Relaxed point defects in AsPB2 (I-42d)

Each is one defect in a periodic cell, named by the atoms that it adds and removes. Nearby atoms may have rearranged, and its site needn't be the most stable one. Unless it was free, the lattice is the bulk crystal's, which may come from another functional.

One interstitial H atom (As20B40HP20, charge +1), loosely relaxed in r2SCAN:
81
Lattice="4.6593 0 9.3044 -9.3186 4.6593 0 -4.6593 -9.3186 0" pbc="T T T"
As -9.311 -4.667 0.005
P -6.983 -2.338 0.009
P -2.313 -2.331 0.003
As -9.301 -0.003 0.005
As -4.656 -0.013 0.008
P -6.978 2.325 0.006
B -12.679 -3.498 1.123
B -10.57 -5.826 1.172
B -5.957 -5.815 1.153
B -8.065 -3.5 1.17
B -3.389 -3.489 1.175
B -10.553 -1.163 1.166
B -5.911 -1.172 1.174
B -1.232 -1.174 1.171
B -8.052 1.16 1.171
B -3.407 1.158 1.169
As -4.511 -6.813 2.161
P -11.64 -4.656 2.339
P -6.993 -4.657 2.338
P -2.283 -4.633 2.324
As -9.308 -2.332 2.331
As -4.656 -2.338 2.331
P -6.98 -0.006 2.334
P -2.34 -0.035 2.314
As -9.295 2.327 2.333
As -4.657 2.321 2.333
H -4.802 -7.961 3.27
B -8.154 -5.746 3.492
B -3.447 -5.69 3.497
B -10.472 -3.587 3.495
B -5.82 -3.589 3.496
B -1.136 -3.576 3.502
B -8.147 -1.082 3.497
B -3.498 -1.094 3.505
B 1.167 -1.082 3.506
B -5.818 1.067 3.5
B -1.288 0.937 3.622
As -2.325 -7.004 4.651
P -9.308 -4.667 4.657
P -4.651 -4.659 4.654
As -6.98 -2.335 4.658
As -2.322 -2.347 4.662
P 0.004 -0.078 4.731
P -9.304 -0.007 4.659
P -4.653 -0.009 4.659
As -6.979 2.319 4.663
As -2.336 2.333 4.681
B -3.586 -8.165 5.832
B -5.72 -5.833 5.82
B -1.074 -5.832 5.819
B -8.234 -3.502 5.82
B -3.574 -3.505 5.822
B 1.084 -3.504 5.828
B -5.728 -1.174 5.823
B -3.583 1.151 5.834
B -5.726 3.487 5.823
B -1.092 -1.213 5.866
P -4.655 -6.999 6.987
As -6.975 -4.665 6.978
As -2.324 -4.673 6.984
P 0.014 -2.356 7.006
P -9.309 -2.338 6.976
P -4.641 -2.337 6.976
As -6.973 -0.003 6.981
As -2.326 -0.011 6.999
As 2.341 -0.011 6.985
P -4.651 2.323 6.988
B -1.156 -8.071 8.144
B -3.493 -5.923 8.148
B -5.799 -3.417 8.131
B -8.138 -1.263 8.136
B -3.481 3.399 8.147
B -1.171 -3.42 8.156
B -3.49 -1.264 8.153
B 1.174 -1.26 8.155
B -5.815 1.248 8.152
B -1.159 1.247 8.154
P -2.332 -7.007 9.297
As -9.306 -4.663 9.302
As 0.03 -4.66 9.303
P -6.945 -2.327 9.275

One interstitial H atom (As20B40HP20, charge -1), loosely relaxed in r2SCAN:
81
Lattice="4.6593 0 9.3044 -9.3186 4.6593 0 -4.6593 -9.3186 0" pbc="T T T"
P -6.976 -6.992 0.007
As -9.293 -4.653 0.016
As -4.657 -4.661 0.011
P -6.976 -2.333 0.019
P -2.322 -2.325 0.012
As -4.655 0.002 0.014
P -6.97 2.343 0.013
As -9.311 4.658 0.012
H -11.542 -0.132 0.164
B -10.862 -0.861 0.882
B -10.553 -5.815 1.173
B -5.901 -5.834 1.176
B -12.709 -3.506 1.168
B -8.034 -3.506 1.193
B -3.442 -3.45 1.198
B -1.253 -1.161 1.172
B -5.927 -1.146 1.181
B -8.043 1.178 1.178
B -3.398 1.164 1.171
As -4.636 -6.991 2.329
P -11.625 -4.656 2.334
P -6.965 -4.671 2.333
As -9.301 -2.326 2.314
As -4.683 -2.294 2.348
As 0.005 -2.328 2.335
P -6.989 0.008 2.345
P -2.319 0.002 2.335
As -4.646 2.328 2.335
P -2.37 -4.606 2.372
B -8.141 -5.737 3.497
B -3.495 -5.726 3.511
B -10.451 -3.584 3.493
B -5.825 -3.582 3.508
B -1.164 -3.579 3.516
B -8.141 -1.088 3.507
B -3.49 -1.062 3.507
B 1.18 -1.073 3.494
B -5.816 1.078 3.504
B -1.15 1.077 3.495
As -2.318 -6.991 4.642
P -9.307 -4.658 4.649
As -6.97 -6.992 4.657
P -4.655 -4.655 4.666
As -6.978 -2.323 4.669
As -2.319 -2.319 4.668
P -9.307 -0.005 4.656
P -4.648 0.006 4.669
P 0.018 0.001 4.655
As -6.979 2.33 4.665
B -3.572 -8.15 5.821
B -5.729 -5.823 5.824
B -1.084 -5.826 5.808
B -8.239 -3.495 5.82
B -3.579 -3.488 5.832
B 1.083 -3.499 5.826
B -5.721 -1.164 5.833
B -1.062 -1.16 5.824
B -3.569 1.171 5.827
B -5.719 3.501 5.817
P -4.646 -6.988 6.985
P -0.018 -6.996 6.959
As -6.975 -4.655 6.985
As -2.321 -4.658 6.984
P -4.644 -2.324 6.997
P 0.01 -2.334 6.99
As -6.976 -0.002 6.987
As -2.312 0.001 6.989
As 2.336 -0.005 6.983
P -4.64 2.347 6.975
B -1.165 -8.071 8.146
B -8.186 -1.281 8.114
B -5.79 1.286 8.127
B -3.484 -5.914 8.153
B -5.814 -3.413 8.155
B -1.163 -3.405 8.156
B -3.466 -1.254 8.158
B 1.17 -1.252 8.155
B -1.156 1.261 8.154
B -3.482 3.414 8.151
P -7.02 -2.359 9.267
As -4.603 0.039 9.284

One interstitial H atom (As40B80HP40, atomic moments summing to 0.6 μB), loosely relaxed in r2SCAN:
161
Lattice="9.3186 4.6593 -9.3044 4.6593 -9.3186 -9.3044 -4.6593 9.3186 -9.3044" pbc="T T T"
B 8.156 5.734 -24.423
As 6.986 2.336 -23.251
As 6.991 6.988 -23.26
B 5.734 1.165 -22.094
B 10.394 1.164 -22.096
B 8.243 3.497 -22.093
B 5.737 5.824 -22.096
As 6.989 -0.001 -20.932
As 11.644 -0.005 -20.934
P 4.658 2.329 -20.933
P 9.318 2.329 -20.932
As 6.99 4.66 -20.93
P 4.661 6.987 -20.934
B 10.482 -1.258 -19.772
B 3.495 1.253 -19.77
B 8.154 1.252 -19.77
B 5.826 3.404 -19.771
B 3.497 5.895 -19.777
B 8.159 5.911 -19.771
B 5.847 8.056 -19.782
P 11.645 -2.335 -18.608
As 4.663 0.002 -18.608
As 9.318 -0.003 -18.609
P 2.33 2.328 -18.607
P 6.989 2.328 -18.607
As 4.66 4.655 -18.608
P 6.998 6.986 -18.608
As 4.73 9.347 -18.633
B 3.285 8.268 -17.56
B 5.915 5.825 -17.451
B 10.572 -3.499 -17.445
B 3.412 -1.159 -17.445
B 8.066 -1.167 -17.445
B 1.255 1.163 -17.445
B 5.916 1.164 -17.444
B 10.572 1.16 -17.445
B 3.407 3.492 -17.445
B 8.066 3.493 -17.446
B 1.244 5.799 -17.444
B 5.941 10.496 -17.437
B 3.408 12.814 -17.444
P 11.649 -4.661 -16.281
As 4.661 -2.329 -16.283
As 9.319 -2.332 -16.282
P 2.331 0 -16.281
P 6.99 -0.001 -16.282
P 11.649 -0.004 -16.283
As 0 2.327 -16.282
As 4.66 2.328 -16.281
As 9.318 2.327 -16.283
P 2.33 4.653 -16.282
P 6.988 4.658 -16.284
As 4.662 6.993 -16.29
As 4.66 11.647 -16.28
P 2.299 9.346 -16.228
B 10.482 -5.732 -15.116
B 3.499 -3.584 -15.119
B 8.154 -3.585 -15.12
B 1.165 -1.078 -15.12
B 5.826 -1.078 -15.119
B 10.485 -1.079 -15.119
B 3.498 1.074 -15.118
B 8.155 1.074 -15.119
B 1.168 3.578 -15.119
B 5.824 3.582 -15.12
B 3.492 5.739 -15.127
B 8.152 5.736 -15.123
B 1.156 8.239 -15.099
B 5.822 8.25 -15.124
B 3.495 10.401 -15.101
P 4.66 -4.664 -13.957
P 9.318 -4.659 -13.953
As 2.327 -2.332 -13.958
As 6.99 -2.332 -13.956
P 0.001 -0.001 -13.954
P 4.66 -0.004 -13.954
P 9.32 -0.002 -13.956
As 2.332 2.327 -13.954
As 6.989 2.328 -13.956
P 0.005 4.657 -13.958
P 4.658 4.66 -13.96
P 9.315 4.66 -13.958
As 2.33 6.987 -13.953
As 6.984 6.988 -13.96
P 4.659 9.319 -13.951
P -0.008 9.319 -13.948
B 3.583 -5.826 -12.794
B 8.242 -5.828 -12.797
B 5.734 -3.5 -12.798
B 3.578 -1.169 -12.799
B 8.246 -1.169 -12.795
B 1.079 1.162 -12.792
B 5.74 1.159 -12.789
B 10.398 1.164 -12.797
B -1.069 3.493 -12.797
B 3.587 3.491 -12.792
B 8.243 3.497 -12.798
B 1.079 5.821 -12.793
B 5.734 5.822 -12.796
B -1.079 8.153 -12.789
B 3.584 8.152 -12.792
P 4.656 -6.993 -11.63
As 6.986 -4.668 -11.634
P 4.644 -2.341 -11.643
As 2.331 -0.004 -11.627
As 6.996 -0.01 -11.624
P 0.003 2.328 -11.63
P 4.663 2.324 -11.627
P 9.325 2.339 -11.64
As -2.319 4.66 -11.635
As 2.332 4.656 -11.629
As 6.988 4.656 -11.63
P 0.003 6.989 -11.63
P 4.659 6.986 -11.63
As -2.33 9.32 -11.627
B 5.823 -5.918 -10.468
B 3.487 -3.413 -10.469
B 1.166 -1.256 -10.466
B 5.806 -1.282 -10.483
B 3.498 1.248 -10.463
B 8.177 1.263 -10.476
B 1.169 3.403 -10.468
B 5.828 3.398 -10.464
B -1.159 5.914 -10.467
B 3.496 5.91 -10.467
B 8.153 5.908 -10.467
B -3.491 8.068 -10.467
B 1.168 8.064 -10.467
As 4.65 -4.669 -9.306
P 6.956 -2.389 -9.329
P 2.327 -2.335 -9.303
As 0.001 -0.002 -9.303
As 4.658 -0.01 -9.297
P 2.33 2.326 -9.302
P 6.996 2.325 -9.295
As 0.004 4.659 -9.305
As 4.66 4.655 -9.304
P -2.319 6.998 -9.303
P 2.331 6.987 -9.303
As -4.659 9.317 -9.301
H 7.262 -0.297 -9.035
B 3.401 -5.832 -8.142
B 3.401 -1.171 -8.139
B 1.255 1.162 -8.141
B 5.897 1.178 -8.118
B -1.249 3.494 -8.142
B 3.4 3.498 -8.141
B 1.255 5.825 -8.141
As 4.659 -2.333 -6.977
P 2.328 -0.004 -6.977
As -0.001 2.327 -6.979
As 4.643 2.343 -6.97
P -2.32 4.66 -6.976
P 2.327 4.66 -6.978
B 3.497 -3.587 -5.816
B 1.163 -1.079 -5.815
B 3.489 1.074 -5.813
B 1.164 3.58 -5.817
As 2.331 -2.33 -4.653
As 2.326 2.326 -4.65
B 1.073 1.163 -3.488
